Relaxed point defects in Ho2TeSe2 (Fddd)

Each is one defect in a periodic cell, named by the atoms that it adds and removes. Nearby atoms may have rearranged, and its site needn't be the most stable one. Unless it was free, the lattice is the bulk crystal's, which may come from another functional.

Te in place of one Ho atom (Ho23Se24Te13, charge -1), loosely relaxed in r2SCAN+rVV10:
60
Lattice="12.0447 0 0 6.0223 0 -12.2117 6.0223 12.2325 0" pbc="T T T"
Ho 13.599 5.089 -11.3
Ho 19.563 9.172 -11.32
Se 15.981 0.815 -11.172
Se 16.451 5.141 -11.17
Se 16.727 9.088 -11.153
Se 10.77 1.079 -11.128
Se 10.753 5.019 -11.121
Se 10.359 9.196 -11.145
Te 7.222 1.474 -10.647
Ho 16.743 2.912 -9.434
Te 13.466 11.178 -9.285
Ho 16.579 11.237 -9.338
Te 19.587 6.991 -9.159
Ho 10.565 7.13 -9.247
Te 13.578 7.36 -9.182
Ho 10.401 11.226 -9.15
Ho 10.759 2.985 -9.123
Te 13.687 2.965 -9.125
Ho 16.579 7.106 -9.095
Te 19.502 11.28 -9.086
Te 7.724 3.494 -8.856
Se 16.453 4.985 -7.274
Se 10.355 0.919 -7.227
Se 4.73 1.082 -7.248
Se 10.779 5.155 -7.215
Se 10.348 9.113 -7.215
Se 16.676 9.229 -7.237
Ho 7.534 1.004 -6.978
Ho 13.619 5.129 -7.031
Ho 19.538 9.145 -6.981
Ho 4.509 3.06 -5.208
Ho 10.538 7.129 -5.202
Ho 16.566 11.191 -5.187
Se 7.369 2.987 -5.005
Se 13.725 3.109 -5.049
Se 13.391 7.093 -5.048
Se 7.691 7.182 -5.007
Se 19.396 11.166 -5.023
Se 13.701 11.261 -5.038
Ho 13.543 9.157 -3.152
Te 4.512 0.861 -3.093
Te 10.521 1.169 -3.087
Te 10.544 4.942 -3.086
Ho 7.525 5.099 -3.13
Te 4.537 5.225 -3.065
Te 16.54 9.006 -3.077
Te 10.53 9.315 -3.082
Ho 13.538 1.02 -3.026
Ho 13.577 5.086 -3.003
Ho 7.517 1.006 -2.946
Ho 7.499 9.223 -2.936
Se 7.376 3.131 -1.103
Se 13.728 3.075 -1.117
Se 7.706 7.07 -1.086
Se 13.392 7.187 -1.102
Se 13.669 11.096 -1.136
Se 7.324 11.269 -1.091
Ho 10.551 7.127 -0.971
Ho 4.495 2.992 -0.895
Ho 16.578 11.241 -0.923

Te in place of one Ho atom (Ho23Se24Te13, charge -3), relaxed in r2SCAN+rVV10:
60
Lattice="12.0447 0 0 6.0223 0 -12.2117 6.0223 12.2325 0" pbc="T T T"
Ho 13.602 4.979 -11.314
Ho 19.519 9.297 -11.322
Se 16.187 0.926 -11.194
Se 10.933 1.106 -11.206
Se 10.737 5.036 -11.165
Se 16.451 5.147 -11.166
Se 16.673 9.123 -11.168
Se 10.334 9.232 -11.17
Te 7.533 1.084 -10.009
Ho 16.83 2.929 -9.371
Ho 16.32 11.344 -9.377
Ho 10.538 7.138 -9.287
Ho 10.54 2.975 -9.187
Te 19.56 7.13 -9.237
Te 13.559 7.162 -9.231
Ho 10.503 11.287 -9.182
Te 13.63 2.926 -9.127
Ho 16.56 7.135 -9.101
Te 19.481 11.347 -9.122
Te 13.435 10.569 -8.874
Te 7.643 3.764 -8.768
Se 16.425 5.023 -7.253
Se 16.695 9.257 -7.259
Se 10.399 0.955 -7.208
Se 4.664 1.083 -7.209
Se 10.762 5.177 -7.241
Se 10.326 9.103 -7.241
Ho 7.531 1.028 -7.137
Ho 13.581 5.051 -7.046
Ho 19.542 9.217 -7.04
Ho 4.521 3.068 -5.226
Ho 10.539 7.136 -5.239
Ho 16.555 11.208 -5.225
Se 13.391 7.076 -5.055
Se 7.686 7.196 -5.053
Se 7.363 2.991 -5.023
Se 13.728 3.098 -5.022
Se 19.395 11.174 -5.022
Se 13.713 11.281 -5.04
Ho 7.536 5.094 -3.178
Ho 13.543 9.181 -3.186
Te 4.519 0.863 -3.109
Te 10.538 1.181 -3.104
Te 10.554 4.962 -3.095
Te 4.545 5.242 -3.086
Te 16.536 9.036 -3.084
Te 10.527 9.311 -3.094
Ho 7.529 1.019 -3.02
Ho 13.551 1.02 -2.979
Ho 13.588 5.071 -2.965
Ho 7.493 9.205 -2.963
Se 7.383 3.126 -1.163
Se 13.702 11.147 -1.167
Se 13.741 3.053 -1.103
Se 7.702 7.045 -1.102
Se 13.375 7.233 -1.106
Se 7.344 11.223 -1.099
Ho 10.538 7.135 -0.956
Ho 4.476 2.996 -0.924
Ho 16.611 11.278 -0.918

Te in place of one Ho atom (Ho23Se24Te13, charge -2, atomic moments summing to 0.7 μB), relaxed in r2SCAN+rVV10:
60
Lattice="12.0447 0 0 6.0223 0 -12.2117 6.0223 12.2325 0" pbc="T T T"
Ho 13.594 5.04 -11.323
Ho 19.53 9.236 -11.329
Se 16.13 0.907 -11.195
Se 10.96 1.119 -11.198
Se 10.742 5.053 -11.16
Se 16.436 5.162 -11.161
Se 16.691 9.108 -11.164
Se 10.334 9.219 -11.161
Te 7.507 1.087 -10.123
Ho 16.766 2.926 -9.401
Ho 16.392 11.334 -9.399
Ho 10.54 7.138 -9.27
Ho 10.628 2.995 -9.185
Te 19.565 7.031 -9.188
Te 13.556 7.258 -9.189
Ho 10.438 11.273 -9.18
Te 13.648 2.965 -9.128
Ho 16.559 7.136 -9.09
Te 19.475 11.309 -9.12
Te 13.441 10.651 -8.955
Te 7.645 3.686 -8.885
Se 16.43 5.01 -7.263
Se 16.691 9.265 -7.262
Se 10.372 0.954 -7.235
Se 4.681 1.086 -7.228
Se 10.763 5.168 -7.236
Se 10.321 9.11 -7.234
Ho 7.526 1.024 -7.088
Ho 13.589 5.078 -7.017
Ho 19.534 9.195 -7.009
Ho 4.516 3.064 -5.216
Ho 10.541 7.136 -5.224
Ho 16.56 11.212 -5.216
Se 7.367 2.983 -5.029
Se 13.727 3.098 -5.025
Se 13.392 7.078 -5.043
Se 7.689 7.196 -5.04
Se 19.396 11.177 -5.023
Se 13.71 11.29 -5.037
Ho 7.536 5.099 -3.171
Ho 13.543 9.175 -3.176
Te 4.522 0.865 -3.102
Te 10.537 1.177 -3.1
Te 10.552 4.957 -3.095
Te 4.544 5.242 -3.091
Te 16.536 9.034 -3.09
Te 10.528 9.317 -3.095
Ho 7.529 1.02 -2.985
Ho 13.552 1.022 -2.973
Ho 13.587 5.061 -2.96
Ho 7.494 9.217 -2.954
Se 13.692 11.126 -1.15
Se 13.747 3.05 -1.089
Se 7.389 3.146 -1.147
Se 7.7 7.06 -1.102
Se 13.382 7.215 -1.104
Se 7.336 11.23 -1.085
Ho 10.541 7.134 -0.969
Ho 4.482 3.005 -0.924
Ho 16.601 11.267 -0.922

Ho in place of one Se atom (Ho25Se23Te12, charge +3), loosely relaxed in r2SCAN+rVV10:
60
Lattice="12.0447 0 0 6.0223 0 -12.2117 6.0223 12.2325 0" pbc="T T T"
Ho 7.355 1.045 -11.35
Ho 13.636 1.054 -11.349
Ho 13.495 5.214 -11.255
Ho 19.522 9.064 -11.256
Se 16.494 0.985 -11.14
Se 10.669 5.029 -11.098
Se 16.331 5.158 -11.113
Se 16.687 9.136 -11.134
Se 10.309 9.25 -11.103
Te 13.472 11.104 -9.26
Ho 16.446 11.2 -9.256
Te 7.496 3.193 -9.242
Ho 10.492 7.138 -9.224
Te 13.525 2.971 -9.085
Ho 10.471 3.078 -9.05
Ho 16.569 3.151 -9.147
Te 19.523 6.954 -9.127
Ho 16.51 7.14 -9.086
Te 13.502 7.325 -9.122
Te 19.492 11.326 -9.105
Ho 10.507 11.167 -9.002
Se 10.318 0.949 -7.241
Se 4.631 1.096 -7.194
Se 10.676 5.136 -7.19
Se 10.301 9.113 -7.159
Se 16.664 9.279 -7.241
Ho 7.48 1.027 -7.083
Se 16.368 5.081 -7.136
Ho 13.515 5.169 -6.969
Ho 19.504 9.114 -6.976
Ho 10.484 7.119 -5.16
Ho 16.513 11.217 -5.195
Se 7.327 3.032 -5.068
Ho 4.466 3.062 -5.147
Se 13.647 11.252 -5.07
Se 13.669 3.137 -5.021
Se 13.345 7.1 -5.003
Se 7.628 7.174 -5.01
Se 19.359 11.141 -5.032
Ho 7.473 1.028 -3.15
Ho 13.502 1.022 -3.172
Ho 7.5 5.119 -3.169
Ho 13.458 9.161 -3.174
Te 16.476 8.994 -3.083
Te 4.477 0.877 -2.98
Te 10.478 1.141 -3.042
Te 10.492 4.931 -3.034
Ho 13.497 5.104 -2.967
Te 4.495 5.213 -2.973
Ho 7.478 9.176 -2.975
Te 10.476 9.333 -3.046
Se 13.659 2.989 -1.082
Se 7.636 7.065 -1.106
Se 13.343 7.219 -1.106
Se 7.321 11.282 -1.073
Se 7.331 3.065 -1.046
Ho 16.567 11.106 -1.003
Se 13.639 11.225 -1.04
Ho 4.41 3.065 -0.876
Ho 10.49 7.136 -0.929

Ho in place of one Se atom (Ho25Se23Te12, charge +5), loosely relaxed in r2SCAN+rVV10:
60
Lattice="12.0447 0 0 6.0223 0 -12.2117 6.0223 12.2325 0" pbc="T T T"
Ho 7.179 1.081 -11.449
Ho 13.802 1.057 -11.394
Ho 19.515 9.042 -11.256
Ho 13.495 5.209 -11.247
Se 16.496 0.975 -11.145
Se 16.33 5.105 -11.125
Se 16.676 9.104 -11.116
Se 10.307 9.238 -11.111
Se 10.654 4.9 -11.002
Te 13.463 11.14 -9.37
Te 7.537 3.136 -9.3
Ho 10.501 7.166 -9.239
Te 19.423 11.333 -9.151
Te 13.479 2.935 -9.095
Ho 16.57 3.153 -9.126
Te 19.543 6.935 -9.121
Ho 16.536 7.068 -9.104
Te 13.52 7.334 -9.14
Ho 16.391 10.895 -9.043
Ho 10.491 11.136 -8.997
Ho 10.453 3.245 -8.739
Se 10.327 0.866 -7.323
Se 4.621 1.065 -7.211
Se 10.299 9.126 -7.167
Ho 7.463 0.984 -7.098
Se 16.39 5.051 -7.146
Se 10.704 5.265 -7.075
Se 16.647 9.096 -7.082
Ho 13.559 5.219 -6.954
Ho 19.512 9.094 -6.963
Ho 4.464 3.012 -5.179
Se 7.33 3.017 -5.102
Se 13.664 3.15 -5.054
Ho 10.507 7.23 -5.077
Se 13.652 11.243 -5.079
Ho 16.518 11.219 -5.146
Se 13.361 7.148 -5.01
Se 7.66 7.19 -5.003
Se 19.36 11.144 -5.039
Ho 7.473 1.028 -3.176
Ho 13.495 1.039 -3.21
Ho 7.537 5.124 -3.203
Te 4.501 5.338 -3.169
Ho 13.462 9.174 -3.151
Te 10.498 4.932 -3.053
Te 16.487 8.99 -3.085
Te 10.476 1.154 -3.026
Ho 13.469 5.134 -3.006
Ho 7.491 9.177 -2.967
Te 10.486 9.399 -2.965
Te 4.472 0.929 -2.884
Se 13.687 3.036 -1.099
Ho 4.403 3.347 -1.099
Se 7.625 7.043 -1.112
Se 13.34 7.207 -1.109
Se 7.323 11.303 -1.091
Se 7.276 3.062 -1.047
Ho 16.569 11.065 -1.031
Se 13.65 11.232 -1.036
Ho 10.482 7.116 -0.93

Ho in place of one Se atom (Ho25Se23Te12, charge +4, atomic moments summing to 0.4 μB), loosely relaxed in r2SCAN+rVV10:
60
Lattice="12.0447 0 0 6.0223 0 -12.2117 6.0223 12.2325 0" pbc="T T T"
Ho 7.271 1.051 -11.384
Ho 13.726 1.052 -11.37
Ho 13.494 5.216 -11.251
Ho 19.518 9.054 -11.259
Se 16.5 0.98 -11.147
Se 10.662 4.987 -11.069
Se 16.329 5.143 -11.119
Se 16.681 9.132 -11.125
Se 10.308 9.247 -11.102
Te 7.516 3.175 -9.271
Te 13.473 11.117 -9.299
Ho 10.49 7.148 -9.23
Ho 16.433 11.075 -9.156
Te 13.511 2.953 -9.091
Ho 16.575 3.163 -9.139
Te 19.526 6.946 -9.124
Ho 16.513 7.116 -9.095
Te 13.503 7.325 -9.123
Te 19.471 11.331 -9.121
Ho 10.506 11.151 -8.992
Ho 10.471 3.154 -8.935
Se 10.329 0.925 -7.269
Se 4.633 1.091 -7.205
Se 10.297 9.114 -7.162
Se 16.652 9.21 -7.177
Ho 7.479 1.017 -7.089
Se 16.371 5.071 -7.14
Se 10.68 5.174 -7.147
Ho 13.529 5.184 -6.959
Ho 19.505 9.102 -6.967
Ho 4.463 3.042 -5.158
Ho 16.515 11.224 -5.171
Se 7.326 3.028 -5.08
Ho 10.488 7.155 -5.126
Se 13.651 11.254 -5.075
Se 13.665 3.14 -5.032
Se 13.343 7.11 -5.002
Se 7.634 7.175 -5.009
Se 19.359 11.141 -5.034
Ho 7.476 1.029 -3.159
Ho 13.503 1.026 -3.186
Ho 7.513 5.122 -3.179
Ho 13.46 9.166 -3.17
Te 16.481 8.99 -3.093
Te 4.478 0.891 -2.951
Te 10.48 1.149 -3.033
Te 10.491 4.929 -3.036
Ho 13.48 5.109 -2.977
Te 4.494 5.267 -3.045
Ho 7.484 9.173 -2.975
Te 10.481 9.361 -3.023
Se 13.671 3 -1.083
Se 7.63 7.058 -1.107
Se 13.339 7.215 -1.111
Se 7.323 11.287 -1.08
Se 7.31 3.064 -1.044
Ho 4.408 3.179 -0.98
Ho 16.569 11.08 -1.022
Se 13.645 11.227 -1.038
Ho 10.485 7.135 -0.93

Ho in place of one Te atom (Ho25Se24Te11, charge +1), loosely relaxed in r2SCAN+rVV10:
60
Lattice="12.0447 0 0 6.0223 0 -12.2117 6.0223 12.2325 0" pbc="T T T"
Ho 13.572 5.095 -11.307
Ho 7.507 1.047 -11.181
Ho 19.512 4.933 -11.207
Ho 19.585 9.191 -11.229
Se 16.704 0.931 -11.115
Se 10.369 1.049 -11.125
Se 10.489 5.065 -11.136
Se 16.562 5.117 -11.124
Se 16.738 9.097 -11.1
Se 10.39 9.203 -11.114
Ho 16.546 3.017 -9.263
Te 13.519 2.91 -9.206
Ho 10.589 7.163 -9.205
Te 13.566 7.26 -9.176
Ho 16.556 11.219 -9.236
Ho 10.504 3.033 -9.106
Te 13.547 11.079 -9.122
Ho 10.538 11.199 -9.082
Te 19.573 11.34 -9.11
Te 19.589 6.915 -8.985
Ho 16.533 7.154 -9.05
Se 10.329 0.97 -7.193
Se 4.729 1.097 -7.218
Se 16.407 4.999 -7.228
Se 10.695 5.122 -7.208
Se 10.377 9.108 -7.172
Se 16.744 9.231 -7.173
Ho 7.529 0.964 -6.96
Ho 13.545 5.065 -7.049
Ho 19.58 9.219 -6.932
Ho 4.528 3.047 -5.178
Ho 10.533 7.112 -5.156
Se 13.725 3.067 -5.05
Ho 16.56 11.199 -5.135
Se 7.38 2.989 -5.025
Se 13.392 7.086 -5.05
Se 7.697 7.227 -4.976
Se 19.405 11.184 -4.996
Se 13.706 11.264 -5.001
Ho 13.518 0.996 -3.118
Ho 7.523 5.094 -3.119
Ho 13.552 5.071 -3.084
Ho 13.58 9.125 -3.111
Te 4.488 0.863 -3.036
Te 10.523 1.167 -3.027
Te 10.543 4.941 -3.032
Te 4.514 5.225 -3.043
Te 16.59 9.007 -3.03
Te 10.587 9.314 -3.034
Ho 7.512 0.996 -2.93
Ho 7.57 9.191 -2.893
Se 13.658 3.032 -1.064
Se 7.366 3.11 -1.056
Se 7.663 7.065 -1.064
Se 13.714 11.091 -1.063
Se 13.438 7.048 -0.989
Se 7.395 11.335 -1.026
Ho 4.542 3.017 -0.92
Ho 10.506 7.147 -0.91
Ho 16.573 11.199 -0.909

Ho in place of one Te atom (Ho25Se24Te11, charge +3), loosely relaxed in r2SCAN+rVV10:
60
Lattice="12.0447 0 0 6.0223 0 -12.2117 6.0223 12.2325 0" pbc="T T T"
Ho 13.573 5.089 -11.326
Ho 7.476 0.981 -11.215
Ho 19.541 4.96 -11.246
Ho 19.576 9.231 -11.231
Se 16.699 0.938 -11.113
Se 10.304 1.106 -11.078
Se 10.468 5.018 -11.1
Se 16.571 5.139 -11.123
Se 16.748 9.087 -11.089
Se 10.362 9.201 -11.099
Te 13.552 2.916 -9.223
Ho 16.597 2.999 -9.227
Ho 10.596 7.177 -9.17
Te 13.57 7.256 -9.211
Ho 16.549 11.211 -9.221
Te 13.539 11.061 -9.12
Ho 10.53 11.2 -9.072
Te 19.564 11.356 -9.113
Ho 10.563 3.019 -9.026
Te 19.587 6.915 -9.013
Ho 16.533 7.168 -9.007
Se 10.337 0.967 -7.17
Se 4.733 1.094 -7.204
Se 16.424 4.998 -7.219
Se 10.712 5.137 -7.193
Se 10.374 9.118 -7.159
Se 16.74 9.237 -7.157
Ho 7.529 0.958 -6.962
Ho 13.568 5.082 -7.044
Ho 19.58 9.217 -6.944
Ho 4.527 3.046 -5.168
Ho 10.535 7.124 -5.155
Se 13.713 3.07 -5.055
Ho 16.57 11.212 -5.134
Se 7.381 2.983 -5.033
Se 13.4 7.082 -5.042
Se 7.691 7.216 -4.988
Se 19.42 11.17 -4.991
Se 13.708 11.254 -5.004
Ho 7.521 5.09 -3.154
Ho 13.525 0.99 -3.138
Ho 13.542 5.066 -3.111
Ho 13.581 9.161 -3.144
Te 4.498 0.845 -3.045
Te 10.534 1.172 -3.016
Te 10.538 4.946 -3.03
Te 4.505 5.217 -3.03
Te 16.576 8.999 -3.034
Te 10.573 9.324 -3.032
Ho 7.533 1.005 -2.945
Ho 7.536 9.185 -2.928
Se 13.677 3.032 -1.05
Se 7.362 3.114 -1.064
Se 7.673 7.059 -1.061
Se 13.703 11.102 -1.078
Ho 4.556 2.987 -0.956
Se 13.405 7.041 -0.967
Ho 10.49 7.174 -0.951
Se 7.371 11.312 -1.046
Ho 16.56 11.191 -0.915

Ho in place of one Te atom (Ho25Se24Te11, charge +5), loosely relaxed in r2SCAN+rVV10:
60
Lattice="12.0447 0 0 6.0223 0 -12.2117 6.0223 12.2325 0" pbc="T T T"
Ho 7.545 0.706 -11.406
Ho 13.523 5.124 -11.357
Ho 19.593 5.177 -11.441
Ho 19.569 9.28 -11.205
Se 16.844 1 -11.101
Se 16.653 5.114 -11.116
Se 16.743 9.108 -11.081
Se 10.353 9.229 -11.095
Se 10.241 1.194 -10.964
Se 10.451 4.997 -11.046
Te 13.523 2.911 -9.219
Ho 16.376 3.012 -9.209
Ho 10.613 7.209 -9.159
Te 13.585 7.273 -9.23
Ho 16.566 11.203 -9.182
Te 13.55 11.068 -9.102
Ho 10.538 11.208 -9.067
Te 19.574 11.39 -9.095
Te 19.602 6.868 -9.028
Ho 16.551 7.171 -9.016
Ho 10.682 3.039 -8.904
Se 4.752 1.134 -7.231
Se 16.432 4.993 -7.227
Se 10.73 5.167 -7.169
Se 10.385 9.142 -7.153
Se 16.748 9.225 -7.151
Se 10.285 0.974 -7.125
Ho 13.588 5.147 -7.03
Ho 19.589 9.199 -6.964
Ho 7.504 0.83 -6.831
Ho 4.532 3.049 -5.148
Se 13.709 3.071 -5.078
Se 7.691 7.149 -5.052
Ho 10.539 7.145 -5.143
Ho 16.583 11.18 -5.114
Se 7.384 2.957 -5.04
Se 13.411 7.098 -5.031
Se 19.426 11.144 -5.02
Se 13.705 11.212 -4.945
Ho 13.516 0.972 -3.211
Ho 7.53 5.061 -3.168
Ho 13.538 5.053 -3.155
Ho 13.569 9.172 -3.127
Te 4.482 0.847 -3.022
Te 10.532 1.166 -3.018
Te 10.545 4.964 -3.014
Te 4.497 5.212 -3.007
Te 16.555 8.986 -3.018
Ho 7.511 9.104 -3.023
Te 10.558 9.327 -3.022
Ho 7.528 1.017 -2.908
Se 7.361 11.193 -1.159
Se 7.661 7.054 -1.075
Se 13.687 11.125 -1.054
Se 13.661 3.022 -0.979
Se 7.359 3.113 -1.035
Se 13.411 7.137 -1.041
Ho 10.455 7.203 -0.953
Ho 4.552 2.987 -0.947
Ho 16.526 11.186 -0.931

Ho in place of one Te atom (Ho25Se24Te11, charge +2, atomic moments summing to 0.6 μB), loosely relaxed in r2SCAN+rVV10:
60
Lattice="12.0447 0 0 6.0223 0 -12.2117 6.0223 12.2325 0" pbc="T T T"
Ho 13.606 5.087 -11.313
Ho 7.49 1.013 -11.197
Ho 19.509 4.936 -11.218
Ho 19.579 9.208 -11.229
Se 16.702 0.931 -11.114
Se 10.335 1.08 -11.103
Se 10.47 5.042 -11.122
Se 16.562 5.135 -11.124
Se 16.744 9.095 -11.092
Se 10.373 9.204 -11.104
Ho 16.577 3.016 -9.252
Te 13.538 2.904 -9.209
Ho 10.593 7.163 -9.193
Te 13.568 7.26 -9.196
Ho 16.552 11.219 -9.227
Ho 10.54 3.032 -9.07
Te 13.543 11.07 -9.123
Ho 10.534 11.203 -9.075
Te 19.569 11.348 -9.115
Te 19.585 6.912 -8.999
Ho 16.532 7.165 -9.025
Se 10.331 0.97 -7.185
Se 4.732 1.101 -7.215
Se 16.419 4.999 -7.223
Se 10.709 5.131 -7.199
Se 10.371 9.109 -7.172
Se 16.742 9.236 -7.165
Ho 7.528 0.96 -6.961
Ho 13.561 5.076 -7.05
Ho 19.58 9.219 -6.937
Ho 4.529 3.047 -5.174
Ho 10.534 7.119 -5.154
Se 13.72 3.074 -5.05
Ho 16.563 11.205 -5.133
Se 7.379 2.982 -5.029
Se 13.397 7.08 -5.045
Se 7.694 7.221 -4.983
Se 19.41 11.175 -4.993
Se 13.707 11.258 -5.001
Ho 13.519 0.993 -3.132
Ho 7.522 5.091 -3.137
Ho 13.549 5.071 -3.09
Ho 13.573 9.136 -3.119
Te 4.491 0.857 -3.04
Te 10.526 1.168 -3.022
Te 10.541 4.944 -3.031
Te 4.51 5.222 -3.039
Te 16.58 9.005 -3.035
Te 10.574 9.322 -3.036
Ho 7.521 0.998 -2.937
Ho 7.553 9.182 -2.907
Se 13.67 3.029 -1.055
Se 7.363 3.112 -1.06
Se 7.664 7.058 -1.068
Se 13.707 11.096 -1.069
Se 13.427 7.043 -0.978
Se 7.38 11.327 -1.036
Ho 4.553 3.008 -0.94
Ho 10.499 7.159 -0.926
Ho 16.565 11.191 -0.914

Ho in place of one Te atom (Ho25Se24Te11, charge +4, atomic moments summing to 0.5 μB), loosely relaxed in r2SCAN+rVV10:
60
Lattice="12.0447 0 0 6.0223 0 -12.2117 6.0223 12.2325 0" pbc="T T T"
Ho 7.493 0.877 -11.299
Ho 19.557 5.048 -11.329
Ho 13.562 5.108 -11.34
Ho 19.572 9.25 -11.215
Se 16.744 0.962 -11.112
Se 10.454 5.006 -11.079
Se 16.594 5.131 -11.124
Se 16.744 9.094 -11.086
Se 10.356 9.211 -11.097
Se 10.28 1.14 -11.037
Te 13.55 2.911 -9.217
Ho 16.499 3.005 -9.221
Ho 10.602 7.188 -9.167
Te 13.573 7.266 -9.217
Ho 16.554 11.208 -9.208
Te 13.541 11.073 -9.116
Ho 10.529 11.201 -9.07
Te 19.566 11.371 -9.103
Ho 10.633 3.026 -8.984
Te 19.59 6.896 -9.015
Ho 16.537 7.174 -9.008
Se 10.306 0.974 -7.155
Se 4.74 1.11 -7.217
Se 16.428 4.996 -7.224
Se 10.721 5.145 -7.187
Se 10.374 9.124 -7.158
Se 16.741 9.236 -7.155
Ho 13.578 5.112 -7.038
Ho 7.514 0.887 -6.888
Ho 19.58 9.211 -6.95
Ho 4.531 3.047 -5.159
Se 13.712 3.073 -5.064
Ho 10.537 7.13 -5.149
Ho 16.581 11.2 -5.125
Se 7.383 2.967 -5.034
Se 13.405 7.088 -5.038
Se 7.691 7.193 -5.011
Se 13.71 11.229 -4.971
Se 19.426 11.159 -4.999
Ho 13.522 0.984 -3.172
Ho 7.527 5.08 -3.163
Ho 13.542 5.062 -3.131
Ho 13.582 9.158 -3.132
Te 4.492 0.845 -3.036
Te 10.532 1.167 -3.017
Te 10.543 4.951 -3.023
Te 4.505 5.219 -3.023
Te 16.572 8.989 -3.027
Ho 7.532 9.157 -2.963
Te 10.573 9.328 -3.031
Ho 7.53 1.008 -2.923
Se 7.36 3.118 -1.052
Se 7.671 7.057 -1.065
Se 13.699 11.106 -1.067
Se 7.373 11.273 -1.084
Ho 4.554 2.99 -0.957
Se 13.668 3.029 -1.032
Se 13.41 7.076 -0.993
Ho 10.477 7.191 -0.959
Ho 16.547 11.185 -0.921
